Relaxed structures from a DFT study of Cl substituting for Si at the coincidence interface of tetragonal MoSi2(110) with N-terminated TiN(111)

They can include metastable forms and reference structures, such as a clean host or a free molecule. Learned potentials proposed many of the starting structures, and made any amorphous part.

A periodic cell (ClMo26N36Si51Ti27), relaxed in r2SCAN with the first 30 atoms held:
141
Lattice="9.0347 0 0 4.4959 7.8367 0 1.022 0.5919 23.6454" pbc="T T T"
Ti 1.481 0.875 19.153
Ti 4.508 0.895 19.246
Ti 7.517 0.874 19.198
Ti 2.994 3.488 19.2
Ti 5.972 3.499 19.177
Ti 9.009 3.476 19.153
Ti 4.486 6.066 19.177
Ti 10.533 6.091 19.246
Ti 7.482 6.087 19.255
N 4.514 2.606 20.216
N 9.011 5.101 20.225
N 6.029 5.245 20.211
N 12.02 5.245 20.216
N 7.388 7.903 20.225
N 10.524 2.616 20.314
N 10.594 7.89 20.313
N 7.52 2.629 20.369
N 13.536 7.84 20.369
Mo 9.047 1.76 21.849
Si 6.799 3.035 22.034
Si 11.227 3.023 22.005
Si 9.047 4.551 21.963
Si 13.53 7.013 22.034
Si 6.929 8.209 21.963
Si 11.17 8.223 22.036
Mo 4.515 1.828 22.251
Mo 6.718 5.645 22.257
Mo 11.346 5.633 22.251
Si 4.536 4.381 22.397
Si 8.975 6.952 22.472
Si 9.081 1.784 0.644
Si 6.892 0.517 0.7
Mo 6.859 3.098 0.731
Mo 4.576 7.04 0.73
Si 2.335 0.528 0.754
Si 4.602 1.797 0.764
Mo 2.319 3.101 0.804
Si 4.614 4.431 0.813
Si 9.131 4.395 0.754
Si 11.359 5.729 0.764
Mo 9.127 7.043 0.81
Si 6.82 5.708 0.851
Mo 3.454 1.141 3.021
Mo 7.972 1.146 2.997
Si 5.732 2.457 2.995
Si 10.226 2.451 3.007
Si 3.42 3.742 3.017
Si 7.954 3.74 3.003
Mo 5.699 5.063 3.021
Mo 10.217 5.066 3.026
Si 7.979 6.383 3.026
Si 12.49 6.387 2.994
Si 5.673 7.676 3.006
Si 10.215 7.677 3.031
Si 2.317 0.492 5.265
Si 6.851 0.499 5.271
Si 4.553 1.783 5.258
Si 9.067 1.786 5.279
Mo 2.3 3.087 5.263
Mo 6.823 3.095 5.258
Si 4.559 4.408 5.267
Si 9.083 4.406 5.268
Si 6.8 5.703 5.262
Si 11.319 5.706 5.268
Mo 4.548 7.02 5.263
Mo 9.069 7.028 5.265
Mo 3.418 1.129 7.525
Si 5.696 2.471 7.494
Si 3.371 3.728 7.509
Mo 5.662 5.042 7.487
Mo 10.176 5.059 7.481
Si 7.925 6.344 7.492
Si 12.444 6.356 7.548
Si 5.637 7.658 7.528
Si 10.203 7.662 7.514
Mo 7.946 1.14 7.553
Si 10.179 2.439 7.564
Si 7.926 3.741 7.562
Si 4.503 4.422 9.646
Mo 9.085 6.972 9.638
Si 4.728 1.605 9.665
Mo 2.169 3.147 9.684
Si 6.837 8.059 9.698
Mo 6.716 3.135 9.795
Si 9.055 4.481 9.825
Si 6.805 5.638 9.754
Si 11.268 5.657 9.8
Mo 4.552 6.92 9.773
Si 6.858 0.383 9.862
Si 8.907 1.735 9.985
Cl 3.442 2.226 11.361
Mo 1.448 1.051 11.803
Mo 9.009 3.337 12.04
Si 9.086 7.004 12.121
Si 6.054 3.497 12.222
Si 4.491 6.156 12.185
N 5.875 5.173 12.989
N 9.066 5.35 13.066
N 12.21 5.349 13.142
N 13.64 7.714 13.122
N 7.623 7.767 13.118
N 7.414 2.719 13.154
N 10.577 2.657 13.178
N 10.395 7.781 13.205
N 4.785 2.763 13.301
Ti 10.656 4.438 14.063
Ti 6.037 1.659 14.246
Ti 9.012 1.738 14.196
Ti 3.011 1.794 14.248
Ti 7.638 4.426 14.343
Ti 6.161 6.998 14.278
Ti 11.983 7.026 14.282
Ti 4.514 4.355 14.414
Ti 9.051 6.957 14.557
N 1.539 0.877 15.472
N 7.546 0.884 15.511
N 3.014 3.512 15.497
N 9.054 3.499 15.492
N 4.548 6.124 15.547
N 10.584 6.077 15.535
N 4.531 0.913 15.553
N 6.059 3.526 15.584
N 7.514 6.104 15.575
Ti 7.507 2.59 16.726
Ti 10.558 2.645 16.657
Ti 9.044 5.247 16.747
Ti 12.029 5.233 16.731
Ti 6.069 5.269 16.745
Ti 13.557 7.856 16.703
Ti 4.546 2.612 16.757
Ti 7.534 7.829 16.761
Ti 10.561 7.861 16.792
N 9.029 1.75 17.935
N 2.998 1.764 17.936
N 10.541 4.348 17.944
N 7.533 4.352 17.94
N 6.007 6.986 17.946
N 6.038 1.75 17.974
N 4.503 4.361 17.965
N 9.031 6.976 17.997
N 12.05 6.985 17.954

A slab (ClMo26N36Si51Ti27, net moment 0.7 μB), relaxed in r2SCAN with the first 30 atoms held:
141
Lattice="9.0347 0 0 4.4959 7.8367 0 0 0 35.65" pbc="T T F"
Ti 1.481 0.875 12.351
Ti 4.508 0.895 12.445
Ti 7.517 0.874 12.396
Ti 2.994 3.488 12.399
Ti 5.972 3.499 12.375
Ti 9.009 3.476 12.351
Ti 4.486 6.066 12.375
Ti 10.533 6.091 12.445
Ti 7.482 6.087 12.453
N 2.892 0.066 13.424
N 4.514 2.606 13.414
N 9.011 5.101 13.424
N 6.029 5.245 13.409
N 12.02 5.245 13.414
N 6.098 0.053 13.511
N 10.524 2.616 13.512
N 0.005 0.003 13.567
N 7.52 2.629 13.567
Mo 9.047 1.76 15.047
Si 2.433 0.372 15.161
Si 6.674 0.386 15.235
Si 2.192 3.023 15.203
Si 6.799 3.035 15.232
Si 9.047 4.551 15.161
Si 4.495 7.013 15.232
Mo 4.515 1.828 15.449
Mo 11.346 5.633 15.449
Mo 6.718 5.645 15.455
Si 4.536 4.381 15.595
Si 8.975 6.952 15.67
N 2.998 0.002 6.501
N 6.01 0.002 6.505
N 9.02 0.001 6.502
N 4.497 2.613 6.504
N 7.507 2.613 6.502
N 10.519 2.613 6.5
N 5.995 5.226 6.502
N 9.007 5.226 6.501
N 12.018 5.227 6.504
Ti 2.991 1.741 7.242
Ti 6 1.741 7.247
Ti 9.014 1.741 7.234
Ti 4.49 4.354 7.247
Ti 7.501 4.354 7.242
Ti 10.512 4.355 7.242
Ti 5.989 6.966 7.242
Ti 9 6.966 7.247
Ti 12.01 6.965 7.247
N 1.497 0.873 8.787
N 4.506 0.868 8.789
N 7.514 0.873 8.792
N 2.989 3.485 8.783
N 6.004 3.486 8.78
N 9.016 3.491 8.787
N 4.491 6.099 8.78
N 7.51 6.104 8.783
N 10.509 6.103 8.789
Ti 3.012 0.008 9.9
Ti 6.017 0.006 9.92
Ti 9.022 0 9.893
Ti 4.508 2.617 9.909
Ti 7.507 2.615 9.893
Ti 10.533 2.622 9.878
Ti 6.01 5.234 9.899
Ti 9.019 5.235 9.899
Ti 12.027 5.234 9.91
N 2.994 1.747 11.124
N 6.013 1.745 11.138
N 9.014 1.742 11.129
N 7.511 4.358 11.121
N 10.519 4.354 11.124
N 5.997 6.973 11.121
N 12.019 6.974 11.138
N 4.494 4.357 11.151
N 9.01 6.972 11.155
Si 10.124 2.384 17.497
Si 3.378 1.128 17.613
Si 7.934 1.116 17.557
Si 5.642 2.396 17.615
Mo 7.9 3.698 17.593
Si 10.174 4.994 17.614
Si 12.398 6.327 17.616
Mo 5.617 7.638 17.592
Mo 3.365 3.702 17.669
Si 5.654 5.028 17.667
Si 7.861 6.306 17.708
Mo 10.165 7.641 17.662
Si 2.239 0.444 19.863
Si 6.775 0.443 19.892
Mo 4.518 1.745 19.894
Mo 9.033 1.751 19.871
Si 2.256 3.061 19.881
Si 6.792 3.064 19.858
Si 4.481 4.349 19.887
Si 9.015 4.347 19.87
Mo 6.76 5.668 19.895
Mo 11.275 5.675 19.895
Si 4.513 6.99 19.855
Si 9.04 6.987 19.896
Si 3.401 1.106 22.131
Si 7.916 1.105 22.123
Si 5.632 2.4 22.134
Si 10.149 2.4 22.14
Mo 7.901 3.711 22.145
Si 7.882 6.316 22.144
Si 12.392 6.31 22.143
Mo 5.623 7.627 22.137
Mo 3.376 3.712 22.153
Si 5.638 5.017 22.156
Si 10.167 5.022 22.153
Mo 10.15 7.627 22.162
Si 2.236 0.422 24.363
Si 6.774 0.439 24.427
Mo 4.511 1.762 24.4
Mo 9.025 1.76 24.387
Si 2.276 3.069 24.446
Si 6.794 3.065 24.395
Si 9.013 4.364 24.433
Mo 6.766 5.65 24.388
Si 4.512 6.974 24.391
Si 9.032 6.978 24.428
Si 4.49 4.348 24.456
Mo 11.286 5.651 24.453
Si 3.428 0.95 26.515
Si 10.097 2.378 26.547
Si 5.671 2.447 26.613
Mo 5.656 7.631 26.566
Mo 10.163 7.681 26.596
Si 7.923 1.07 26.678
Mo 7.873 3.731 26.651
Si 5.653 5.054 26.654
Si 10.084 5.164 26.724
Si 7.82 6.3 26.71
Si 12.454 6.342 26.716
Mo 3.387 3.639 26.763
Mo 2.122 1.363 28.529
Si 4.602 1.425 28.567
Mo 9.979 3.617 28.615
Si 11.568 5.557 28.778
Cl 7.703 3.672 29.263
Si 3.377 3.403 29.394

A slab (Mo26N36Si52Ti27), relaxed in r2SCAN with the first 30 atoms held:
141
Lattice="9.0347 0 0 4.4959 7.8367 0 0 0 35.65" pbc="T T F"
Ti 1.481 0.875 12.351
Ti 4.508 0.895 12.445
Ti 7.517 0.874 12.396
Ti 2.994 3.488 12.399
Ti 5.972 3.499 12.375
Ti 9.009 3.476 12.351
Ti 4.486 6.066 12.375
Ti 10.533 6.091 12.445
Ti 7.482 6.087 12.453
N 2.892 0.066 13.424
N 4.514 2.606 13.414
N 9.011 5.101 13.424
N 6.029 5.245 13.409
N 12.02 5.245 13.414
N 6.098 0.053 13.511
N 10.524 2.616 13.512
N 0.005 0.003 13.567
N 7.52 2.629 13.567
Mo 9.047 1.76 15.047
Si 2.433 0.372 15.161
Si 6.674 0.386 15.235
Si 2.192 3.023 15.203
Si 6.799 3.035 15.232
Si 9.047 4.551 15.161
Si 4.495 7.013 15.232
Mo 4.515 1.828 15.449
Mo 11.346 5.633 15.449
Mo 6.718 5.645 15.455
Si 4.536 4.381 15.595
Si 8.975 6.952 15.67
N 2.998 0.002 6.501
N 6.01 0.002 6.505
N 9.02 0.001 6.502
N 4.497 2.613 6.504
N 7.507 2.613 6.502
N 10.519 2.613 6.5
N 5.995 5.226 6.502
N 9.007 5.226 6.501
N 12.018 5.227 6.504
Ti 2.991 1.741 7.242
Ti 6 1.741 7.247
Ti 9.014 1.741 7.234
Ti 4.49 4.354 7.247
Ti 7.501 4.354 7.242
Ti 10.512 4.355 7.242
Ti 5.989 6.966 7.242
Ti 9 6.966 7.247
Ti 12.01 6.965 7.247
N 1.497 0.873 8.787
N 4.506 0.868 8.789
N 7.514 0.873 8.792
N 2.989 3.485 8.783
N 6.004 3.486 8.78
N 9.016 3.491 8.787
N 4.491 6.099 8.78
N 7.51 6.104 8.783
N 10.509 6.103 8.789
Ti 3.012 0.008 9.9
Ti 6.017 0.006 9.92
Ti 9.022 0 9.893
Ti 4.508 2.617 9.909
Ti 7.507 2.615 9.893
Ti 10.534 2.622 9.878
Ti 6.01 5.234 9.899
Ti 9.019 5.235 9.899
Ti 12.027 5.234 9.91
N 2.994 1.747 11.124
N 6.013 1.745 11.138
N 9.014 1.742 11.129
N 7.511 4.358 11.121
N 10.519 4.354 11.124
N 5.997 6.973 11.121
N 12.019 6.974 11.138
N 4.494 4.357 11.151
N 9.01 6.972 11.155
Si 10.125 2.385 17.497
Si 3.379 1.129 17.614
Si 7.935 1.116 17.555
Si 5.641 2.396 17.615
Mo 7.901 3.698 17.592
Si 10.175 4.995 17.613
Si 12.4 6.328 17.615
Mo 5.618 7.639 17.593
Mo 3.365 3.703 17.669
Si 5.655 5.029 17.668
Si 7.861 6.307 17.709
Mo 10.165 7.641 17.66
Si 2.241 0.444 19.868
Si 6.774 0.444 19.888
Mo 4.518 1.744 19.893
Mo 9.034 1.753 19.871
Si 2.259 3.061 19.882
Si 6.789 3.063 19.855
Si 4.484 4.349 19.888
Si 9.014 4.348 19.863
Mo 6.761 5.669 19.897
Mo 11.277 5.677 19.893
Si 4.517 6.991 19.859
Si 9.038 6.988 19.899
Si 3.4 1.107 22.147
Si 7.915 1.103 22.116
Si 5.626 2.398 22.14
Si 10.151 2.397 22.137
Mo 3.381 3.709 22.149
Mo 7.893 3.711 22.138
Si 10.17 5.026 22.132
Si 12.403 6.317 22.138
Mo 5.63 7.627 22.145
Si 5.64 5.022 22.169
Si 7.875 6.317 22.156
Mo 10.146 7.632 22.158
Si 2.249 0.43 24.426
Si 6.788 0.449 24.423
Mo 9.029 1.747 24.367
Mo 4.499 1.768 24.429
Si 2.275 3.073 24.42
Si 6.768 3.06 24.381
Si 9.004 4.357 24.36
Mo 6.756 5.66 24.435
Mo 11.298 5.656 24.402
Si 4.524 6.986 24.41
Si 9.041 6.991 24.409
Si 4.489 4.35 24.474
Si 10.113 2.381 26.491
Si 10.062 5.134 26.509
Mo 7.905 3.737 26.561
Mo 5.669 7.628 26.627
Mo 10.214 7.637 26.566
Si 3.489 1.001 26.666
Si 5.689 2.412 26.687
Si 7.918 6.368 26.715
Si 12.459 6.354 26.656
Si 7.949 1.122 26.758
Mo 3.284 3.726 26.798
Si 5.607 5.001 26.8
Mo 2.014 1.556 28.547
Mo 9.644 3.761 28.49
Si 11.036 5.85 28.615
Si 4.499 1.954 28.745
Si 7.072 5.321 28.659
Si 2.992 3.754 29.395

A slab (ClMo26N36Si51Ti27, net moment 0.5 μB), relaxed in r2SCAN with the first 30 atoms held:
141
Lattice="9.0347 0 0 4.4959 7.8367 0 0 0 35.65" pbc="T T F"
Ti 1.481 0.875 12.351
Ti 4.508 0.895 12.445
Ti 7.517 0.874 12.396
Ti 2.994 3.488 12.399
Ti 5.972 3.499 12.375
Ti 9.009 3.476 12.351
Ti 4.486 6.066 12.375
Ti 10.533 6.091 12.445
Ti 7.482 6.087 12.453
N 2.892 0.066 13.424
N 4.514 2.606 13.414
N 9.011 5.101 13.424
N 6.029 5.245 13.409
N 12.02 5.245 13.414
N 6.098 0.053 13.511
N 10.524 2.616 13.512
N 0.005 0.003 13.567
N 7.52 2.629 13.567
Mo 9.047 1.76 15.047
Si 2.433 0.372 15.161
Si 6.674 0.386 15.235
Si 2.192 3.023 15.203
Si 6.799 3.035 15.232
Si 9.047 4.551 15.161
Si 4.495 7.013 15.232
Mo 4.515 1.828 15.449
Mo 11.346 5.633 15.449
Mo 6.718 5.645 15.455
Si 4.536 4.381 15.595
Si 8.975 6.952 15.67
N 2.998 0.001 6.501
N 6.01 0.002 6.505
N 9.02 0.001 6.502
N 4.497 2.613 6.504
N 7.507 2.613 6.502
N 10.519 2.613 6.5
N 5.995 5.226 6.502
N 9.007 5.226 6.501
N 12.018 5.227 6.504
Ti 2.991 1.741 7.241
Ti 6 1.741 7.247
Ti 9.014 1.741 7.234
Ti 4.49 4.354 7.247
Ti 7.501 4.354 7.242
Ti 10.512 4.355 7.241
Ti 5.989 6.966 7.242
Ti 9 6.966 7.247
Ti 12.01 6.965 7.247
N 1.497 0.873 8.787
N 4.506 0.868 8.789
N 7.514 0.873 8.792
N 2.989 3.485 8.782
N 6.004 3.486 8.78
N 9.016 3.49 8.787
N 4.491 6.099 8.78
N 7.51 6.104 8.783
N 10.509 6.103 8.789
Ti 3.012 0.008 9.9
Ti 6.017 0.006 9.92
Ti 9.022 0 9.893
Ti 4.508 2.617 9.909
Ti 7.507 2.615 9.893
Ti 10.533 2.622 9.878
Ti 6.01 5.234 9.899
Ti 9.019 5.235 9.899
Ti 12.027 5.234 9.909
N 2.994 1.747 11.124
N 6.013 1.745 11.138
N 9.014 1.741 11.129
N 7.511 4.358 11.121
N 10.519 4.354 11.124
N 5.997 6.973 11.121
N 12.019 6.974 11.138
N 4.494 4.357 11.151
N 9.01 6.972 11.154
Si 10.124 2.385 17.499
Si 3.378 1.129 17.614
Si 7.934 1.117 17.561
Si 5.642 2.396 17.616
Mo 7.9 3.698 17.59
Si 10.173 4.994 17.614
Si 12.399 6.328 17.616
Mo 5.617 7.639 17.59
Mo 3.364 3.702 17.667
Si 5.654 5.029 17.668
Si 7.862 6.307 17.708
Mo 10.165 7.642 17.66
Si 2.239 0.446 19.866
Si 6.776 0.446 19.892
Mo 4.518 1.746 19.891
Mo 9.033 1.753 19.869
Si 2.254 3.06 19.883
Si 6.79 3.063 19.86
Si 4.481 4.35 19.885
Si 9.014 4.347 19.87
Mo 6.759 5.669 19.893
Mo 11.275 5.676 19.891
Si 4.514 6.993 19.859
Si 9.039 6.989 19.896
Si 3.398 1.109 22.138
Si 7.919 1.109 22.129
Si 5.635 2.402 22.145
Mo 3.376 3.711 22.144
Mo 7.9 3.705 22.144
Si 5.638 5.019 22.148
Si 10.164 5.022 22.145
Si 7.882 6.32 22.142
Si 12.394 6.316 22.144
Mo 5.624 7.636 22.141
Si 10.146 2.399 22.152
Mo 10.15 7.633 22.151
Si 2.267 0.438 24.405
Si 6.769 0.439 24.423
Mo 4.508 1.768 24.398
Mo 9.024 1.754 24.43
Si 2.272 3.074 24.439
Si 6.773 3.066 24.425
Si 4.488 4.361 24.433
Si 8.999 4.355 24.416
Mo 6.765 5.662 24.37
Mo 11.284 5.654 24.416
Si 4.523 6.988 24.387
Si 9.034 6.987 24.409
Si 10.178 2.363 26.572
Si 5.643 5.039 26.631
Si 10.019 5.129 26.644
Si 7.83 6.35 26.635
Si 12.473 6.372 26.61
Mo 5.668 7.609 26.58
Mo 10.169 7.633 26.559
Si 3.502 0.994 26.666
Si 5.591 2.434 26.66
Mo 3.358 3.75 26.716
Mo 7.862 3.765 26.658
Si 7.819 1.117 26.757
Mo 9.963 3.647 28.626
Si 11.341 5.77 28.611
Si 9.111 0.771 28.688
Mo 2.362 1.623 28.682
Si 3.408 3.786 29.275
Cl 7.663 3.94 29.261

A slab (Mo26N36Si52Ti27, net moment 0.3 μB), relaxed in r2SCAN with the first 30 atoms held:
141
Lattice="9.0347 0 0 4.4959 7.8367 0 0 0 35.65" pbc="T T F"
Ti 1.481 0.875 12.351
Ti 4.508 0.895 12.445
Ti 7.517 0.874 12.396
Ti 2.994 3.488 12.399
Ti 5.972 3.499 12.375
Ti 9.009 3.476 12.351
Ti 4.486 6.066 12.375
Ti 10.533 6.091 12.445
Ti 7.482 6.087 12.453
N 2.892 0.066 13.424
N 4.514 2.606 13.414
N 9.011 5.101 13.424
N 6.029 5.245 13.409
N 12.02 5.245 13.414
N 6.098 0.053 13.511
N 10.524 2.616 13.512
N 0.005 0.003 13.567
N 7.52 2.629 13.567
Mo 9.047 1.76 15.047
Si 2.433 0.372 15.161
Si 6.674 0.386 15.235
Si 2.192 3.023 15.203
Si 6.799 3.035 15.232
Si 9.047 4.551 15.161
Si 4.495 7.013 15.232
Mo 4.515 1.828 15.449
Mo 11.346 5.633 15.449
Mo 6.718 5.645 15.455
Si 4.536 4.381 15.595
Si 8.975 6.952 15.67
N 2.998 0.002 6.501
N 6.01 0.002 6.505
N 9.02 0.001 6.502
N 4.497 2.613 6.504
N 7.507 2.613 6.502
N 10.519 2.614 6.5
N 5.995 5.226 6.502
N 9.007 5.226 6.501
N 12.018 5.227 6.504
Ti 2.991 1.741 7.241
Ti 6 1.741 7.247
Ti 9.013 1.742 7.234
Ti 4.49 4.354 7.248
Ti 7.501 4.354 7.242
Ti 10.512 4.355 7.242
Ti 5.988 6.966 7.242
Ti 8.999 6.966 7.247
Ti 12.009 6.965 7.247
N 1.497 0.873 8.787
N 4.506 0.868 8.789
N 7.514 0.873 8.792
N 2.989 3.485 8.783
N 6.004 3.486 8.78
N 9.016 3.491 8.787
N 4.491 6.099 8.78
N 7.51 6.104 8.783
N 10.509 6.103 8.789
Ti 3.012 0.008 9.9
Ti 6.017 0.006 9.92
Ti 9.022 0 9.893
Ti 4.508 2.617 9.91
Ti 7.507 2.615 9.893
Ti 10.534 2.622 9.878
Ti 6.01 5.234 9.899
Ti 9.019 5.235 9.899
Ti 12.027 5.234 9.91
N 2.994 1.747 11.124
N 6.013 1.745 11.138
N 9.014 1.742 11.129
N 7.512 4.358 11.121
N 10.519 4.354 11.124
N 5.997 6.973 11.121
N 12.019 6.974 11.138
N 4.494 4.357 11.151
N 9.01 6.972 11.155
Si 10.125 2.384 17.497
Si 3.378 1.128 17.614
Si 7.935 1.116 17.556
Si 5.642 2.395 17.616
Mo 7.9 3.697 17.592
Si 10.174 4.995 17.613
Si 12.4 6.328 17.615
Mo 5.618 7.639 17.593
Mo 3.365 3.702 17.668
Si 5.655 5.029 17.668
Si 7.861 6.306 17.708
Mo 10.165 7.641 17.66
Si 2.24 0.444 19.869
Si 6.775 0.444 19.887
Mo 4.518 1.744 19.893
Mo 9.034 1.752 19.871
Si 2.258 3.06 19.882
Si 6.789 3.063 19.857
Si 4.484 4.349 19.886
Si 9.013 4.347 19.865
Mo 6.76 5.668 19.896
Mo 11.277 5.676 19.892
Si 4.518 6.992 19.861
Si 9.037 6.987 19.895
Si 3.395 1.104 22.144
Si 7.923 1.107 22.118
Si 5.628 2.401 22.144
Si 10.152 2.395 22.14
Mo 3.381 3.709 22.147
Mo 7.894 3.709 22.142
Si 10.167 5.023 22.131
Si 12.404 6.316 22.137
Mo 5.63 7.628 22.15
Mo 10.145 7.632 22.149
Si 5.641 5.021 22.165
Si 7.872 6.316 22.157
Si 6.771 0.442 24.377
Mo 4.5 1.765 24.411
Mo 9.037 1.75 24.398
Si 2.271 3.072 24.413
Si 6.765 3.064 24.408
Si 8.998 4.347 24.377
Mo 6.761 5.66 24.436
Mo 11.293 5.661 24.39
Si 4.539 6.991 24.414
Si 9.029 6.986 24.394
Si 2.26 0.432 24.466
Si 4.495 4.364 24.461
Si 10.047 5.13 26.512
Mo 10.199 7.631 26.531
Si 7.848 1.078 26.619
Si 5.613 2.424 26.647
Si 10.196 2.363 26.558
Mo 7.925 3.703 26.637
Si 12.464 6.342 26.608
Si 3.54 1.044 26.738
Mo 3.307 3.776 26.716
Si 7.897 6.409 26.691
Mo 5.652 7.631 26.67
Si 5.614 4.974 26.844
Mo 9.734 3.823 28.548
Si 7.162 5.316 28.645
Si 11.034 5.951 28.573
Si 8.928 1.267 28.689
Mo 2.277 1.733 28.676
Si 3.204 3.944 29.243

A slab (ClMo26N36Si51Ti27), relaxed in r2SCAN with the first 30 atoms held:
141
Lattice="9.0347 0 0 4.4959 7.8367 0 0 0 35.65" pbc="T T F"
Ti 1.481 0.875 12.351
Ti 4.508 0.895 12.445
Ti 7.517 0.874 12.396
Ti 2.994 3.488 12.399
Ti 5.972 3.499 12.375
Ti 9.009 3.476 12.351
Ti 4.486 6.066 12.375
Ti 10.533 6.091 12.445
Ti 7.482 6.087 12.453
N 2.892 0.066 13.424
N 4.514 2.606 13.414
N 9.011 5.101 13.424
N 6.029 5.245 13.409
N 12.02 5.245 13.414
N 6.098 0.053 13.511
N 10.524 2.616 13.512
N 0.005 0.003 13.567
N 7.52 2.629 13.567
Mo 9.047 1.76 15.047
Si 2.433 0.372 15.161
Si 6.674 0.386 15.235
Si 2.192 3.023 15.203
Si 6.799 3.035 15.232
Si 9.047 4.551 15.161
Si 4.495 7.013 15.232
Mo 4.515 1.828 15.449
Mo 11.346 5.633 15.449
Mo 6.718 5.645 15.455
Si 4.536 4.381 15.595
Si 8.975 6.952 15.67
N 2.998 0.001 6.501
N 6.01 0.002 6.505
N 9.02 0.001 6.502
N 4.497 2.613 6.504
N 7.507 2.613 6.502
N 10.519 2.613 6.5
N 5.995 5.226 6.502
N 9.007 5.226 6.501
N 12.018 5.227 6.504
Ti 2.991 1.741 7.241
Ti 6 1.741 7.247
Ti 9.014 1.741 7.234
Ti 4.49 4.354 7.247
Ti 7.501 4.354 7.242
Ti 10.512 4.355 7.242
Ti 5.989 6.966 7.242
Ti 9 6.966 7.247
Ti 12.01 6.965 7.247
N 1.497 0.873 8.787
N 4.506 0.868 8.789
N 7.514 0.873 8.792
N 2.989 3.485 8.783
N 6.004 3.486 8.78
N 9.016 3.491 8.787
N 4.491 6.099 8.78
N 7.51 6.104 8.783
N 10.509 6.103 8.789
Ti 3.012 0.008 9.9
Ti 6.017 0.006 9.92
Ti 9.022 0 9.893
Ti 4.508 2.617 9.909
Ti 7.507 2.615 9.893
Ti 10.534 2.622 9.878
Ti 6.01 5.234 9.899
Ti 9.019 5.235 9.899
Ti 12.027 5.234 9.91
N 2.994 1.747 11.124
N 6.013 1.745 11.139
N 9.014 1.742 11.129
N 7.511 4.358 11.121
N 10.519 4.354 11.124
N 5.997 6.973 11.121
N 12.019 6.974 11.139
N 4.494 4.357 11.151
N 9.01 6.972 11.155
Si 10.125 2.385 17.497
Si 3.378 1.128 17.614
Si 7.934 1.116 17.557
Si 5.642 2.395 17.616
Mo 7.9 3.698 17.592
Si 10.173 4.994 17.614
Si 12.399 6.327 17.616
Mo 5.618 7.638 17.593
Mo 3.365 3.702 17.668
Si 5.654 5.029 17.668
Si 7.861 6.306 17.707
Mo 10.165 7.641 17.66
Si 2.241 0.445 19.866
Si 6.775 0.445 19.89
Mo 4.518 1.745 19.893
Mo 9.033 1.752 19.87
Si 2.256 3.06 19.882
Si 6.79 3.063 19.859
Si 4.482 4.349 19.884
Si 9.013 4.347 19.869
Mo 6.76 5.668 19.895
Mo 11.275 5.676 19.893
Si 4.516 6.991 19.86
Si 9.037 6.987 19.893
Si 3.397 1.105 22.143
Si 7.92 1.108 22.122
Si 5.631 2.402 22.143
Si 10.149 2.397 22.14
Mo 3.379 3.707 22.146
Mo 7.896 3.707 22.147
Si 10.163 5.022 22.139
Si 7.879 6.319 22.149
Si 12.397 6.313 22.14
Mo 5.628 7.631 22.144
Si 5.641 5.019 22.158
Mo 10.144 7.633 22.15
Si 2.259 0.436 24.441
Si 6.75 0.43 24.383
Mo 4.504 1.766 24.416
Mo 9.032 1.756 24.407
Si 2.275 3.079 24.416
Si 6.773 3.066 24.424
Si 4.496 4.367 24.448
Si 8.996 4.352 24.408
Mo 6.763 5.664 24.395
Mo 11.287 5.658 24.4
Si 4.534 6.993 24.388
Si 9.024 6.974 24.42
Si 7.825 1.068 26.576
Si 10.193 2.421 26.552
Si 10.022 5.125 26.619
Si 12.482 6.346 26.579
Mo 10.178 7.621 26.558
Mo 5.639 7.656 26.631
Si 3.546 1.005 26.683
Si 5.61 2.439 26.679
Mo 7.932 3.701 26.662
Mo 3.336 3.773 26.704
Si 5.67 5.038 26.699
Si 7.798 6.306 26.738
Si 8.895 1.347 28.617
Mo 2.278 1.623 28.595
Si 11.323 5.797 28.562
Mo 9.848 3.788 28.723
Si 3.359 3.753 29.247
Cl 8.768 4.402 30.648
